Relaxed surfaces of CuAl5O8 (F-43m)

Miller indices refer to the conventional cell with roughly a = 8.0 Å. A slab's termination, or an adsorbate's site, needn't be the most stable one. Unless it was free, the lattice is the bulk crystal's, which may come from another functional.

A (100) slab (30 Al, 6 Cu and 48 O atoms), relaxed in r2SCAN:
84
Lattice="8.0191 0 0 0 8.0191 0 0 0 26.1687" pbc="T T F"
Cu 0 0 7.487
O 6.793 1.226 7.931
O 1.226 6.794 7.931
O 3.091 0.879 8.099
O 0.879 3.092 8.099
O 7.14 4.927 8.099
O 4.928 7.14 8.099
Al 4.937 1.041 8.207
O 5.112 2.906 8.166
Al 6.977 3.082 8.207
Al 1.042 4.938 8.207
O 2.907 5.113 8.166
Al 3.082 6.978 8.207
Al 2.009 2.009 9.007
Al 6.011 6.01 9.007
O 5.174 1.134 9.991
O 6.883 2.843 9.991
Al 5.02 2.998 10.012
Al 2.999 5.021 10.012
O 1.136 5.176 9.991
O 2.845 6.885 9.991
O 0.916 0.916 10.116
Al 6.987 1.031 10.087
O 3.069 3.069 10.143
O 4.95 4.95 10.143
Al 1.033 6.988 10.087
O 7.103 7.103 10.116
Cu 4.01 0 11.106
Cu 0 4.01 11.096
O 7.088 0.929 12.03
O 4.94 3.077 12.014
O 3.079 4.942 12.014
O 0.931 7.09 12.03
Al 1.035 1.033 12.124
Al 2.978 2.975 12.103
Al 5.042 5.044 12.103
Al 6.984 6.986 12.124
O 2.875 1.127 12.21
O 1.128 2.873 12.199
O 6.891 5.146 12.199
O 5.144 6.892 12.21
Al 5.998 2.005 13.084
Al 2.021 6.014 13.084
O 1.128 1.136 13.97
O 2.875 2.883 13.958
Al 1.035 2.977 14.044
Al 6.984 5.042 14.044
O 5.144 5.136 13.958
O 6.891 6.883 13.97
Al 2.978 1.035 14.065
O 7.088 3.081 14.139
O 0.931 4.938 14.139
Al 5.042 6.985 14.065
O 4.94 0.932 14.154
O 3.079 7.087 14.154
Cu 0 0 15.073
Cu 4.01 4.01 15.062
O 3.069 0.941 16.026
O 4.95 7.078 16.026
Al 6.987 2.978 16.082
O 0.916 3.094 16.053
O 7.103 4.925 16.053
Al 1.033 5.041 16.082
Al 5.02 1.011 16.157
O 6.883 1.167 16.178
O 5.174 2.876 16.177
O 2.845 5.143 16.177
O 1.136 6.852 16.178
Al 2.999 7.008 16.157
Al 2.009 2.001 17.161
Al 6.011 6.018 17.161
Al 6.977 0.928 17.961
O 5.112 1.103 18.003
Al 4.937 2.968 17.961
Al 3.082 5.051 17.961
O 2.907 6.916 18.003
Al 1.042 7.091 17.961
O 0.879 0.918 18.07
O 3.091 3.131 18.07
O 4.928 4.889 18.07
O 7.14 7.102 18.07
O 6.793 2.784 18.238
O 1.226 5.235 18.238
Cu 0 4.01 18.681

A (100) slab (15 Al, 3 Cu and 24 O atoms), relaxed in r2SCAN with the first 14 atoms held:
42
Lattice="5.6704 0 0 0 5.6704 0 0 0 25.2335" pbc="T T F"
O 1.513 2.835 11.08
O 4.158 2.835 11.08
Al 2.835 1.373 11.178
Al 2.835 4.297 11.178
O 1.596 0 11.273
O 4.075 0 11.273
Al 0 2.835 12.149
O 2.835 1.24 13.026
O 2.835 4.431 13.026
Al 1.462 0 13.12
Al 4.208 0 13.12
O 0 1.323 13.219
O 0 4.348 13.219
Cu 2.835 2.835 14.154
O 1.257 0 7.195
O 4.413 0 7.195
O 1.226 2.835 7.217
O 4.444 2.835 7.217
Al 0 1.415 7.292
Al 0 4.255 7.292
Al 2.835 0 8.046
Al 1.408 2.835 9.047
Al 4.263 2.835 9.047
O 0 1.625 9.112
O 0 4.046 9.112
O 2.835 1.508 9.223
O 2.835 4.162 9.223
Cu 0 0 10.114
O 1.3 0 15.134
O 4.37 0 15.134
Al 0 1.451 15.152
Al 0 4.219 15.152
O 1.205 2.835 15.267
O 4.466 2.835 15.267
Al 2.835 0 16.208
Al 1.469 2.835 17.039
Al 4.201 2.835 17.039
O 2.835 1.559 17.143
O 2.835 4.111 17.143
O 0 1.663 17.194
O 0 4.008 17.194
Cu 0 0 17.942
